Relaxed structures from a DFT study of H2O adsorbed on Si-terminated PtSi(011) (axes b < a < c)

They can include metastable forms and reference structures, such as a clean host or a free molecule. Learned potentials proposed many of the starting structures, and made any amorphous part.

A slab (H2OPt48Si48), relaxed in rev-vdW-DF2 with the first 48 atoms held:
99
Lattice="13.2958 0 0 -5.9615 11.8844 0 0 0 22.5" pbc="T T F"
Si 6.135 1.099 6
Si 12.101 1.52 6
Si 1.321 4.07 6
Si 7.286 4.491 6
Si -3.494 7.041 6
Si 2.472 7.462 6
Si 4.988 10.012 6
Si -2.342 10.433 6
Pt 3.877 0.831 6.859
Pt 8.06 2.352 6.859
Pt -0.938 3.802 6.859
Pt 3.245 5.323 6.859
Pt 7.544 6.773 6.859
Pt -1.569 8.294 6.859
Pt 2.729 9.744 6.859
Pt 6.912 11.265 6.859
Pt 10.164 0.376 7.21
Pt 1.167 1.826 7.21
Pt 5.35 3.347 7.21
Pt 9.648 4.797 7.21
Pt 0.535 6.318 7.21
Pt 4.834 7.768 7.21
Pt -4.279 9.289 7.21
Pt 0.019 10.739 7.21
Si 7.906 0.108 8.069
Si 10.422 2.658 8.069
Si 3.091 3.079 8.069
Si 5.607 5.629 8.069
Si -1.723 6.051 8.069
Si 0.793 8.601 8.069
Si 6.758 9.022 8.069
Si -4.021 11.572 8.069
Si 4.608 0.151 9.099
Si 7.124 2.701 9.099
Si -0.206 3.122 9.099
Si 2.31 5.672 9.099
Si 8.275 6.093 9.099
Si -2.505 8.643 9.099
Si 3.461 9.065 9.099
Si 5.977 11.615 9.099
Pt 0.567 0.984 9.958
Pt 4.866 2.433 9.958
Pt 9.049 3.955 9.958
Pt 0.051 5.405 9.958
Pt 4.234 6.926 9.958
Pt 8.533 8.376 9.958
Pt -0.58 9.897 9.958
Pt 3.719 11.347 9.958
Pt 6.944 0.478 10.279
Pt 11.175 1.966 10.268
Pt 2.143 3.443 10.268
Pt 6.363 4.939 10.267
Pt -2.675 6.415 10.265
Pt 1.548 7.907 10.262
Pt 5.81 9.38 10.269
Pt -3.265 10.883 10.266
Si 2.848 1.298 11.127
Si 8.928 1.671 11.102
Si -1.967 4.272 11.123
Si 4.136 4.606 11.122
Si 6.515 7.239 11.126
Si -0.686 7.584 11.122
Si 1.685 10.209 11.085
Si 7.802 10.55 11.134
Si -0.417 1.221 12.283
Si 5.546 1.641 12.287
Si 8.054 4.214 12.286
Si 0.726 4.607 12.29
Si 3.251 7.152 12.282
Si 9.204 7.594 12.293
Si -1.568 10.132 12.296
Si 4.434 10.531 12.251
Pt 10.543 0.973 13.046
Pt 1.559 2.424 13.047
Pt 10.037 5.408 13.045
Pt 0.924 6.915 13.033
Pt -3.899 9.903 13.05
Pt 5.735 3.948 13.055
Pt 5.207 8.37 13.081
Pt 0.398 11.335 13.105
Pt 3.599 0.427 13.209
Pt 7.854 1.936 13.223
Pt -1.235 3.384 13.197
Pt 3.032 4.864 13.201
Pt 7.243 6.377 13.209
Pt -1.784 7.839 13.204
Pt 2.42 9.331 13.18
Pt 6.698 10.819 13.232
Si 2.677 11.634 13.925
Si 1.316 0.179 14.171
Si 3.831 2.716 14.179
Si 9.788 3.176 14.179
Si -0.985 5.685 14.17
Si 4.966 6.099 14.181
Si 7.499 8.662 14.185
Si 0.145 9.053 14.188
O 3.341 11.298 15.746
H 4.263 11.656 15.739
H 3.418 10.318 15.838

A slab (H2OPt48Si48), relaxed in rev-vdW-DF2 with the first 48 atoms held:
99
Lattice="13.2958 0 0 -5.9615 11.8844 0 0 0 22.5" pbc="T T F"
Si 6.135 1.099 6
Si 12.101 1.52 6
Si 1.321 4.07 6
Si 7.286 4.491 6
Si -3.494 7.041 6
Si 2.472 7.462 6
Si 4.988 10.012 6
Si -2.342 10.433 6
Pt 3.877 0.831 6.859
Pt 8.06 2.352 6.859
Pt -0.938 3.802 6.859
Pt 3.245 5.323 6.859
Pt 7.544 6.773 6.859
Pt -1.569 8.294 6.859
Pt 2.729 9.744 6.859
Pt 6.912 11.265 6.859
Pt 10.164 0.376 7.21
Pt 1.167 1.826 7.21
Pt 5.35 3.347 7.21
Pt 9.648 4.797 7.21
Pt 0.535 6.318 7.21
Pt 4.834 7.768 7.21
Pt -4.279 9.289 7.21
Pt 0.019 10.739 7.21
Si 7.906 0.108 8.069
Si 10.422 2.658 8.069
Si 3.091 3.079 8.069
Si 5.607 5.629 8.069
Si -1.723 6.051 8.069
Si 0.793 8.601 8.069
Si 6.758 9.022 8.069
Si -4.021 11.572 8.069
Si 4.608 0.151 9.099
Si 7.124 2.701 9.099
Si -0.206 3.122 9.099
Si 2.31 5.672 9.099
Si 8.275 6.093 9.099
Si -2.505 8.643 9.099
Si 3.461 9.065 9.099
Si 5.977 11.615 9.099
Pt 0.567 0.984 9.958
Pt 4.866 2.433 9.958
Pt 9.049 3.955 9.958
Pt 0.051 5.405 9.958
Pt 4.234 6.926 9.958
Pt 8.533 8.376 9.958
Pt -0.58 9.897 9.958
Pt 3.719 11.347 9.958
Pt 6.954 0.473 10.265
Pt 11.176 1.965 10.262
Pt 2.143 3.438 10.269
Pt 6.364 4.941 10.266
Pt -2.685 6.42 10.279
Pt 1.546 7.908 10.268
Pt 5.81 9.385 10.268
Pt -3.266 10.882 10.267
Si 2.848 1.297 11.126
Si 8.943 1.642 11.122
Si -1.982 4.267 11.084
Si 4.135 4.608 11.134
Si 6.515 7.24 11.127
Si -0.701 7.614 11.102
Si 1.7 10.214 11.123
Si 7.803 10.548 11.122
Si -0.416 1.209 12.281
Si 5.536 1.651 12.293
Si 8.06 4.19 12.296
Si 0.766 4.589 12.251
Si 3.25 7.163 12.283
Si 9.213 7.583 12.287
Si -1.575 10.156 12.286
Si 4.393 10.549 12.29
Pt 10.552 0.972 13.033
Pt 5.73 3.96 13.05
Pt 0.914 6.915 13.046
Pt 5.226 8.366 13.047
Pt 0.408 11.35 13.045
Pt 1.539 2.428 13.081
Pt 10.026 5.393 13.104
Pt -3.894 9.889 13.055
Pt 3.575 0.435 13.209
Pt 7.845 1.897 13.204
Pt -1.247 3.389 13.179
Pt 3.031 4.877 13.232
Pt 7.266 6.369 13.208
Pt -1.775 7.878 13.224
Pt 2.432 9.326 13.197
Pt 6.698 10.806 13.201
Si -0.991 5.692 13.925
Si 1.298 0.156 14.181
Si 3.831 2.719 14.185
Si 9.774 3.11 14.188
Si 4.983 6.121 14.171
Si 7.498 8.658 14.179
Si 0.159 9.118 14.178
Si 2.682 11.627 14.17
O -0.327 5.353 15.745
H 0.586 5.735 15.749
H -0.226 4.374 15.823

A slab (H2OPt48Si48), relaxed in rev-vdW-DF2 with the first 48 atoms held:
99
Lattice="13.2958 0 0 -5.9615 11.8844 0 0 0 22.5" pbc="T T F"
Si 6.135 1.099 6
Si 12.101 1.52 6
Si 1.321 4.07 6
Si 7.286 4.491 6
Si -3.494 7.041 6
Si 2.472 7.462 6
Si 4.988 10.012 6
Si -2.342 10.433 6
Pt 3.877 0.831 6.859
Pt 8.06 2.352 6.859
Pt -0.938 3.802 6.859
Pt 3.245 5.323 6.859
Pt 7.544 6.773 6.859
Pt -1.569 8.294 6.859
Pt 2.729 9.744 6.859
Pt 6.912 11.265 6.859
Pt 10.164 0.376 7.21
Pt 1.167 1.826 7.21
Pt 5.35 3.347 7.21
Pt 9.648 4.797 7.21
Pt 0.535 6.318 7.21
Pt 4.834 7.768 7.21
Pt -4.279 9.289 7.21
Pt 0.019 10.739 7.21
Si 7.906 0.108 8.069
Si 10.422 2.658 8.069
Si 3.091 3.079 8.069
Si 5.607 5.629 8.069
Si -1.723 6.051 8.069
Si 0.793 8.601 8.069
Si 6.758 9.022 8.069
Si -4.021 11.572 8.069
Si 4.608 0.151 9.099
Si 7.124 2.701 9.099
Si -0.206 3.122 9.099
Si 2.31 5.672 9.099
Si 8.275 6.093 9.099
Si -2.505 8.643 9.099
Si 3.461 9.065 9.099
Si 5.977 11.615 9.099
Pt 0.567 0.984 9.958
Pt 4.866 2.433 9.958
Pt 9.049 3.955 9.958
Pt 0.051 5.405 9.958
Pt 4.234 6.926 9.958
Pt 8.533 8.376 9.958
Pt -0.58 9.897 9.958
Pt 3.719 11.347 9.958
Pt 6.945 0.476 10.267
Pt 11.176 1.965 10.273
Pt 2.141 3.443 10.266
Pt 6.362 4.94 10.267
Pt -2.675 6.414 10.266
Pt 1.547 7.906 10.262
Pt 5.809 9.378 10.262
Pt -3.265 10.883 10.265
Si 2.845 1.299 11.124
Si 8.93 1.667 11.102
Si -1.969 4.272 11.126
Si 4.133 4.609 11.12
Si 6.516 7.239 11.125
Si -0.687 7.585 11.125
Si 1.689 10.206 11.09
Si 7.802 10.55 11.126
Si -0.429 1.223 12.287
Si 5.533 1.649 12.284
Si 8.055 4.215 12.285
Si 0.718 4.611 12.289
Si 3.245 7.157 12.283
Si 9.206 7.593 12.294
Si -1.571 10.129 12.298
Si 4.438 10.528 12.257
Pt 1.55 2.428 13.043
Pt 0.922 6.921 13.039
Pt 10.53 0.966 13.063
Pt 5.729 3.954 13.053
Pt 10.035 5.409 13.05
Pt 5.212 8.364 13.063
Pt -3.898 9.9 13.052
Pt 0.393 11.348 13.07
Pt 3.589 0.428 13.204
Pt 7.838 1.938 13.212
Pt -1.243 3.385 13.204
Pt 3.025 4.868 13.198
Pt 7.246 6.375 13.209
Pt -1.782 7.842 13.211
Pt 2.422 9.341 13.196
Pt 6.703 10.815 13.215
Si 2.665 11.637 13.922
Si 1.31 0.181 14.167
Si 3.82 2.719 14.176
Si 9.776 3.169 14.183
Si -0.986 5.688 14.168
Si 4.965 6.1 14.176
Si 7.498 8.66 14.178
Si 0.149 9.067 14.201
O 2.741 11.473 15.88
H 2.133 10.745 16.146
H 8.392 0.419 16.304

A slab (H2OPt48Si48), relaxed in rev-vdW-DF2 with the first 48 atoms held:
99
Lattice="13.2958 0 0 -5.9615 11.8844 0 0 0 22.5" pbc="T T F"
Si 6.135 1.099 6
Si 12.101 1.52 6
Si 1.321 4.07 6
Si 7.286 4.491 6
Si -3.494 7.041 6
Si 2.472 7.462 6
Si 4.988 10.012 6
Si -2.342 10.433 6
Pt 3.877 0.831 6.859
Pt 8.06 2.352 6.859
Pt -0.938 3.802 6.859
Pt 3.245 5.323 6.859
Pt 7.544 6.773 6.859
Pt -1.569 8.294 6.859
Pt 2.729 9.744 6.859
Pt 6.912 11.265 6.859
Pt 10.164 0.376 7.21
Pt 1.167 1.826 7.21
Pt 5.35 3.347 7.21
Pt 9.648 4.797 7.21
Pt 0.535 6.318 7.21
Pt 4.834 7.768 7.21
Pt -4.279 9.289 7.21
Pt 0.019 10.739 7.21
Si 7.906 0.108 8.069
Si 10.422 2.658 8.069
Si 3.091 3.079 8.069
Si 5.607 5.629 8.069
Si -1.723 6.051 8.069
Si 0.793 8.601 8.069
Si 6.758 9.022 8.069
Si -4.021 11.572 8.069
Si 4.608 0.151 9.099
Si 7.124 2.701 9.099
Si -0.206 3.122 9.099
Si 2.31 5.672 9.099
Si 8.275 6.093 9.099
Si -2.505 8.643 9.099
Si 3.461 9.065 9.099
Si 5.977 11.615 9.099
Pt 0.567 0.984 9.958
Pt 4.866 2.433 9.958
Pt 9.049 3.955 9.958
Pt 0.051 5.405 9.958
Pt 4.234 6.926 9.958
Pt 8.533 8.376 9.958
Pt -0.58 9.897 9.958
Pt 3.719 11.347 9.958
Pt 6.956 0.465 10.261
Pt 11.179 1.971 10.265
Pt 2.129 3.443 10.27
Pt 6.364 4.936 10.272
Pt -2.673 6.415 10.266
Pt 1.548 7.912 10.266
Pt 5.806 9.386 10.267
Pt -3.267 10.878 10.262
Si 2.836 1.291 11.095
Si 8.949 1.637 11.125
Si -1.97 4.27 11.125
Si 4.116 4.639 11.092
Si 6.512 7.244 11.127
Si -0.683 7.581 11.119
Si 1.701 10.21 11.125
Si 7.795 10.556 11.124
Si -0.423 1.219 12.299
Si 5.585 1.615 12.257
Si 8.055 4.196 12.285
Si 0.715 4.618 12.284
Si 3.241 7.19 12.284
Si 9.201 7.586 12.29
Si -1.57 10.133 12.285
Si 4.391 10.565 12.293
Pt 10.031 5.402 13.043
Pt 0.913 6.927 13.049
Pt -3.892 9.896 13.041
Pt 10.545 0.989 13.052
Pt 1.54 2.434 13.095
Pt 5.716 3.943 13.054
Pt 5.22 8.378 13.053
Pt 0.399 11.337 13.063
Pt 3.572 0.435 13.204
Pt 7.85 1.905 13.214
Pt -1.226 3.401 13.208
Pt 3.018 4.913 13.192
Pt 7.239 6.358 13.204
Pt -1.79 7.842 13.198
Pt 2.432 9.348 13.209
Pt 6.696 10.812 13.207
Si 3.819 2.733 13.921
Si 1.29 0.149 14.193
Si 9.791 3.154 14.169
Si -0.994 5.694 14.175
Si 4.96 6.137 14.192
Si 7.493 8.658 14.168
Si 0.151 9.073 14.174
Si 2.684 11.633 14.179
O 4.021 2.774 15.878
H 4.27 3.695 16.129
H 3.169 2.559 16.316
